Relaxed surfaces of SiNi2Al2 (P-3m1)

Miller indices refer to the conventional cell with roughly a = 3.9 Å, c = 4.9 Å. A slab's termination, or an adsorbate's site, needn't be the most stable one. Unless it was free, the lattice is the bulk crystal's, which may come from another functional.

A (0001) slab (4 Al, 4 Ni and 2 Si atoms), relaxed in RPBE:
10
Lattice="3.9635 0 0 -1.9818 3.4325 0 0 0 22.4949" pbc="T T F"
Al 0 2.288 6.999
Ni 1.982 1.144 7.989
Si 0 0 8.68
Ni 0 2.288 9.496
Al 1.982 1.144 10.506
Al 0 2.288 11.989
Ni 1.982 1.144 12.999
Si 0 0 13.814
Ni 0 2.288 14.506
Al 1.982 1.144 15.496

A (0001) slab with H added as an adsorbate (12 Al, 1 H, 12 Ni and 6 Si atoms), relaxed in RPBE with the first 18 atoms held:
31
Lattice="0 6.865 0 -5.9453 3.4325 0 0 0 22.4949" pbc="T T F"
Al -3.964 2.288 5.749
Al 0 2.288 5.749
Al -1.982 5.721 5.749
Ni -1.982 1.144 6.739
Ni -3.964 4.577 6.739
Ni 0 4.577 6.739
Si 0 0 7.43
Si -1.982 3.432 7.43
Si -3.964 6.865 7.43
Ni -3.964 2.288 8.246
Ni 0 2.288 8.246
Ni -1.982 5.721 8.246
Al -1.982 1.144 9.256
Al -3.964 4.577 9.256
Al 0 4.577 9.256
Al -3.964 2.288 10.739
Al 0 2.288 10.739
Al -1.982 5.721 10.739
Ni 0 4.577 11.727
Ni -1.982 8.009 11.727
Ni -3.964 4.577 11.828
Si -5.942 3.435 12.654
Si -1.985 3.434 12.658
Si -3.964 6.861 12.654
Ni -0.014 2.297 13.204
Ni -1.968 5.729 13.206
Ni -3.964 9.137 13.206
Al -1.982 1.144 14.232
Al 0 4.577 14.232
Al -3.961 4.575 14.378
H -3.966 4.578 15.971

A (0001) slab with H added as an adsorbate (12 Al, 1 H, 12 Ni and 6 Si atoms), relaxed in RPBE with the first 18 atoms held:
31
Lattice="0 6.865 0 -5.9453 3.4325 0 0 0 22.4949" pbc="T T F"
Al -3.964 2.288 5.749
Al 0 2.288 5.749
Al -1.982 5.721 5.749
Ni -1.982 1.144 6.739
Ni -3.964 4.577 6.739
Ni 0 4.577 6.739
Si 0 0 7.43
Si -1.982 3.432 7.43
Si -3.964 6.865 7.43
Ni -3.964 2.288 8.246
Ni 0 2.288 8.246
Ni -1.982 5.721 8.246
Al -1.982 1.144 9.256
Al -3.964 4.577 9.256
Al 0 4.577 9.256
Al -3.964 2.288 10.739
Al 0 2.288 10.739
Al -1.982 5.721 10.739
Ni -1.973 1.156 11.741
Ni -0.006 4.563 11.741
Ni -3.972 4.582 11.759
Si 0 0.006 12.461
Si -1.957 3.418 12.531
Si -3.969 6.862 12.461
Ni -1.987 5.728 13.238
Ni -3.972 9.154 13.238
Ni -0.012 2.295 13.386
Al -0.014 4.681 14.228
Al -2.079 7.969 14.228
Al -3.864 4.519 14.251
H -5.33 5.365 14.848

A (0001) slab with CO added as an adsorbate (12 Al, 1 C, 12 Ni, 1 O and 6 Si atoms), relaxed in RPBE with the first 18 atoms held:
32
Lattice="0 6.865 0 -5.9453 3.4325 0 0 0 22.4949" pbc="T T F"
Al -3.964 2.288 5.749
Al 0 2.288 5.749
Al -1.982 5.721 5.749
Ni -1.982 1.144 6.739
Ni -3.964 4.577 6.739
Ni 0 4.577 6.739
Si 0 0 7.43
Si -1.982 3.432 7.43
Si -3.964 6.865 7.43
Ni -3.964 2.288 8.246
Ni 0 2.288 8.246
Ni -1.982 5.721 8.246
Al -1.982 1.144 9.256
Al -3.964 4.577 9.256
Al 0 4.577 9.256
Al -3.964 2.288 10.739
Al 0 2.288 10.739
Al -1.982 5.721 10.739
Ni -1.976 8.003 11.716
Ni -3.96 4.575 11.804
Ni -0.004 4.571 11.777
Si -1.986 3.416 12.464
Si -3.954 6.862 12.507
Si -0.007 6.857 12.549
Ni -5.922 5.711 13.23
Ni -1.962 5.784 13.243
Ni -3.984 9.14 13.255
Al -1.981 1.235 14.226
Al -5.848 7.919 14.301
Al -4.103 4.5 14.375
C -2.209 5.007 14.934
O -1.246 4.615 15.692

A (0001) slab with CO added as an adsorbate (12 Al, 1 C, 12 Ni, 1 O and 6 Si atoms), relaxed in RPBE with the first 18 atoms held:
32
Lattice="0 6.865 0 -5.9453 3.4325 0 0 0 22.4949" pbc="T T F"
Al -3.964 2.288 5.749
Al 0 2.288 5.749
Al -1.982 5.721 5.749
Ni -1.982 1.144 6.739
Ni -3.964 4.577 6.739
Ni 0 4.577 6.739
Si 0 0 7.43
Si -1.982 3.432 7.43
Si -3.964 6.865 7.43
Ni -3.964 2.288 8.246
Ni 0 2.288 8.246
Ni -1.982 5.721 8.246
Al -1.982 1.144 9.256
Al -3.964 4.577 9.256
Al 0 4.577 9.256
Al -3.964 2.288 10.739
Al 0 2.288 10.739
Al -1.982 5.721 10.739
Ni -3.943 4.564 11.776
Ni -5.939 8.03 11.795
Ni -1.999 7.991 11.795
Si -1.991 3.436 12.496
Si -3.934 6.873 12.624
Si -5.94 10.264 12.623
Ni -5.902 5.694 13.041
Ni -1.973 5.721 13.276
Ni -3.962 9.142 13.276
Al -1.899 1.301 14.415
Al -0.097 4.42 14.416
Al -3.907 4.54 14.352
C -0.139 2.363 15.038
O -5.047 5.197 15.663

A (0001) slab with CO added as an adsorbate (12 Al, 1 C, 12 Ni, 1 O and 6 Si atoms), relaxed in RPBE with the first 18 atoms held:
32
Lattice="0 6.865 0 -5.9453 3.4325 0 0 0 22.4949" pbc="T T F"
Al -3.964 2.288 5.749
Al 0 2.288 5.749
Al -1.982 5.721 5.749
Ni -1.982 1.144 6.739
Ni -3.964 4.577 6.739
Ni 0 4.577 6.739
Si 0 0 7.43
Si -1.982 3.432 7.43
Si -3.964 6.865 7.43
Ni -3.964 2.288 8.246
Ni 0 2.288 8.246
Ni -1.982 5.721 8.246
Al -1.982 1.144 9.256
Al -3.964 4.577 9.256
Al 0 4.577 9.256
Al -3.964 2.288 10.739
Al 0 2.288 10.739
Al -1.982 5.721 10.739
Ni -1.976 1.148 11.744
Ni -3.969 4.58 11.747
Ni -0.001 4.57 11.744
Si 0 0.04 12.459
Si -1.942 3.41 12.471
Si -3.998 6.845 12.459
Ni -3.964 2.288 13.218
Ni -1.982 5.721 13.218
Ni -5.944 5.72 13.662
Al -3.808 4.487 14.238
Al -0.001 4.753 14.234
Al -2.135 7.922 14.234
C -5.905 5.698 15.429
O -5.904 5.697 16.609
